Relaxed structures: Bi(0001) on CdF2(111) (fluorite structure)

The metal film is strained to fit the substrate, and the learned potential PET-MAD placed it. DFT then relaxed the substrate's upper half and the film's two nearest planes, with the rest of the film rigid.

The interface (42 Bi, 27 Cd and 54 F atoms), relaxed in r2SCAN+rVV10:
123
Lattice="5.6898 9.8551 0 -11.3797 0 0 0 0 31.9314" pbc="T T F"
F -7.589 2.188 5.5
F -3.796 2.188 5.5
F -0.002 2.188 5.5
F -5.692 5.473 5.5
F -1.899 5.473 5.5
F 1.894 5.473 5.5
F -3.796 8.758 5.5
F -0.002 8.758 5.5
F 3.791 8.758 5.5
Cd -9.485 1.092 6.283
Cd -5.692 1.092 6.283
Cd -1.899 1.092 6.283
Cd -7.589 4.377 6.283
Cd -3.795 4.377 6.283
Cd -0.002 4.377 6.283
Cd -5.692 7.662 6.283
Cd -1.899 7.662 6.283
Cd 1.894 7.662 6.283
F -5.692 3.283 7.06
F -1.899 3.283 7.06
F 1.895 3.283 7.06
F -3.795 6.567 7.06
F -0.002 6.567 7.06
F 3.791 6.567 7.06
F -1.899 9.853 7.06
F 1.894 9.853 7.06
F 5.688 9.853 7.06
F -9.484 1.094 8.609
F -5.691 1.094 8.609
F -1.897 1.094 8.609
F -7.587 4.379 8.609
F -3.794 4.379 8.609
F -0.001 4.379 8.609
F -5.691 7.664 8.609
F -1.897 7.664 8.609
F 1.896 7.664 8.609
Cd -7.586 0 9.387
Cd -3.793 0 9.387
Cd 0 0 9.387
Cd -5.69 3.285 9.387
Cd -1.897 3.285 9.387
Cd 1.897 3.285 9.387
Cd -3.793 6.57 9.387
Cd 0 6.57 9.387
Cd 3.793 6.57 9.387
F -7.577 2.201 10.159
F -3.795 2.192 10.162
F 0.009 2.178 10.159
F -5.69 5.492 10.174
F -1.91 5.47 10.168
F 1.888 5.481 10.159
F -3.79 8.748 10.175
F -0.009 8.752 10.163
F 3.804 8.761 10.17
F -7.606 0.037 11.711
F -5.686 3.339 11.725
F -1.847 3.271 11.707
F 1.901 3.302 11.699
F -0.036 6.533 11.723
F 3.758 6.559 11.724
F -5.652 9.847 11.739
F 1.892 9.831 11.703
F -3.787 6.558 11.762
Cd -7.587 2.227 12.484
Cd -3.758 2.192 12.46
Cd 0.027 2.18 12.498
Cd -5.684 5.485 12.537
Cd -1.886 5.463 12.526
Cd 1.873 5.465 12.501
Cd 3.783 8.721 12.497
Cd -3.798 8.768 12.538
Cd -0.031 8.777 12.473
F -1.892 1.026 13.229
F -5.663 1.158 13.198
F -9.457 1.166 13.345
F -3.701 4.317 13.308
F -7.601 4.404 13.336
F -5.732 7.637 13.318
F 1.788 7.646 13.28
F -1.899 7.741 13.297
F 0.029 4.33 13.366
Bi -9.195 3.409 15.778
Bi -1.093 6.261 15.812
Bi -1.926 2.094 15.883
Bi -5.155 4.883 15.899
Bi 3.091 7.713 15.871
Bi -4.311 9.049 15.902
Bi -5.954 0.562 15.963
Bi 0.552 1.591 17.538
Bi 1.389 5.783 17.459
Bi -3.469 0.161 17.616
Bi -6.8 2.98 17.563
Bi -2.7 4.433 17.597
Bi -1.898 8.534 17.63
Bi -5.926 7.204 17.65
Bi -8.373 1.115 20.373
Bi -4.309 2.523 20.373
Bi -0.245 3.931 20.373
Bi -7.56 5.339 20.373
Bi -3.496 6.747 20.373
Bi 0.568 8.155 20.373
Bi 4.632 9.562 20.373
Bi -5.935 0.646 21.985
Bi -1.871 2.054 21.985
Bi -9.186 3.462 21.985
Bi -5.122 4.869 21.985
Bi -1.058 6.277 21.985
Bi 3.006 7.685 21.985
Bi -4.309 9.093 21.985
Bi -3.496 0.177 24.384
Bi 0.568 1.584 24.384
Bi -6.748 2.992 24.384
Bi -2.683 4.4 24.384
Bi 1.381 5.808 24.384
Bi -5.935 7.216 24.384
Bi -1.871 8.624 24.384
Bi -8.373 1.115 25.997
Bi -4.309 2.523 25.997
Bi -0.245 3.931 25.997
Bi -7.56 5.339 25.997
Bi -3.496 6.747 25.997
Bi 0.568 8.155 25.997
Bi 4.632 9.562 25.997

The substrate's slab alone (27 Cd and 54 F atoms), relaxed in r2SCAN+rVV10:
81
Lattice="5.6898 9.8551 0 -11.3797 0 0 0 0 31.9314" pbc="T T F"
F -7.589 2.188 5.5
F -3.796 2.188 5.5
F -0.002 2.188 5.5
F -5.692 5.473 5.5
F -1.899 5.473 5.5
F 1.894 5.473 5.5
F -3.796 8.758 5.5
F -0.002 8.758 5.5
F 3.791 8.758 5.5
Cd -9.485 1.092 6.283
Cd -5.692 1.092 6.283
Cd -1.899 1.092 6.283
Cd -7.589 4.377 6.283
Cd -3.795 4.377 6.283
Cd -0.002 4.377 6.283
Cd -5.692 7.662 6.283
Cd -1.899 7.662 6.283
Cd 1.894 7.662 6.283
F -5.692 3.283 7.06
F -1.899 3.283 7.06
F 1.895 3.283 7.06
F -3.795 6.567 7.06
F -0.002 6.567 7.06
F 3.791 6.567 7.06
F -1.899 9.853 7.06
F 1.894 9.853 7.06
F 5.688 9.853 7.06
F -9.484 1.094 8.609
F -5.691 1.094 8.609
F -1.897 1.094 8.609
F -7.587 4.379 8.609
F -3.794 4.379 8.609
F -0.001 4.379 8.609
F -5.691 7.664 8.609
F -1.897 7.664 8.609
F 1.896 7.664 8.609
Cd -7.586 0 9.387
Cd -3.793 0 9.387
Cd 0 0 9.387
Cd -5.69 3.285 9.387
Cd -1.897 3.285 9.387
Cd 1.897 3.285 9.387
Cd -3.793 6.57 9.387
Cd 0 6.57 9.387
Cd 3.793 6.57 9.387
F -7.587 2.189 10.165
F -3.794 2.189 10.165
F -0.001 2.189 10.165
F -5.691 5.474 10.165
F -1.897 5.474 10.165
F 1.896 5.474 10.165
F -3.794 8.759 10.165
F -0.001 8.759 10.165
F 3.792 8.759 10.165
F -5.692 3.283 11.714
F -1.899 3.283 11.714
F 1.894 3.283 11.714
F -3.796 6.568 11.714
F -0.003 6.568 11.714
F 3.791 6.568 11.714
F -1.899 9.853 11.714
F 1.894 9.853 11.714
F 5.687 9.853 11.714
Cd -7.59 2.187 12.49
Cd -3.796 2.187 12.49
Cd -0.003 2.187 12.49
Cd -5.693 5.472 12.49
Cd -1.9 5.472 12.49
Cd 1.893 5.472 12.49
Cd -3.796 8.757 12.49
Cd -0.003 8.757 12.49
Cd 3.79 8.757 12.49
F -9.487 1.093 13.274
F -5.693 1.093 13.274
F -1.9 1.093 13.274
F -7.59 4.378 13.274
F -3.797 4.378 13.274
F -0.004 4.378 13.274
F -5.693 7.662 13.274
F -1.9 7.662 13.274
F 1.893 7.662 13.274

The strained film alone (42 Bi atoms), relaxed in r2SCAN+rVV10:
42
Lattice="5.6898 9.8551 0 -11.3797 0 0 0 0 31.9314" pbc="T T F"
Bi -5.94 0.659 15.059
Bi -1.876 2.066 15.059
Bi -9.192 3.474 15.059
Bi -5.128 4.882 15.059
Bi -1.063 6.29 15.059
Bi 3.001 7.698 15.059
Bi -4.315 9.106 15.059
Bi -3.502 0.189 16.765
Bi 0.562 1.597 16.765
Bi -6.753 3.005 16.765
Bi -2.689 4.413 16.765
Bi 1.375 5.821 16.765
Bi -5.94 7.228 16.765
Bi -1.876 8.636 16.765
Bi -8.378 1.125 19.53
Bi -4.314 2.532 19.53
Bi -0.25 3.94 19.53
Bi -7.566 5.348 19.53
Bi -3.501 6.756 19.53
Bi 0.563 8.164 19.53
Bi 4.627 9.572 19.53
Bi -5.94 0.655 21.143
Bi -1.876 2.063 21.143
Bi -9.191 3.471 21.143
Bi -5.127 4.879 21.143
Bi -1.063 6.287 21.143
Bi 3.001 7.695 21.143
Bi -4.314 9.102 21.143
Bi -3.501 0.186 23.541
Bi 0.563 1.594 23.541
Bi -6.753 3.002 23.541
Bi -2.689 4.41 23.541
Bi 1.376 5.818 23.541
Bi -5.94 7.225 23.541
Bi -1.876 8.633 23.541
Bi -8.378 1.125 25.154
Bi -4.314 2.532 25.154
Bi -0.25 3.94 25.154
Bi -7.566 5.348 25.154
Bi -3.501 6.756 25.154
Bi 0.563 8.164 25.154
Bi 4.627 9.572 25.154
